Relaxed crystal structures

Ag3BiSe4 (P-1), relaxed in r2SCAN+rVV10:
{"group": "P-1", "cell": {"a": 8.026, "b": 7.839, "c": 6.733, "alpha": 73.66, "beta": 82.07, "gamma": 72.19}, "sites": [["Bi", "2i", 0.7479, 1, 0.0099], ["Se", "2i", 0.9245, 0.2635, 0.0311], ["Se", "2i", 0.4164, 0.3098, -0.0293], ["Se", "2i", 0.8719, 0.8538, 0.4502], ["Se", "2i", 0.3484, 0.9201, 0.4071], ["Ag", "2i", 0.5957, 0.3657, 0.2828], ["Ag", "2i", 0.1039, 0.4356, 0.2484], ["Ag", "2i", 0.7102, 0.6214, 0.4011]]}

Ag3BiSe3 (R3c), relaxed in r2SCAN+rVV10:
{"group": "R3c", "cell": {"a": 11.793, "c": 8.41}, "sites": [["Ag", "18b", 0.0284, 0.399, 0], ["Bi", "6a", 0, 0, 0.1698], ["Se", "18b", 0.207, 0.4447, 0.6542]]}
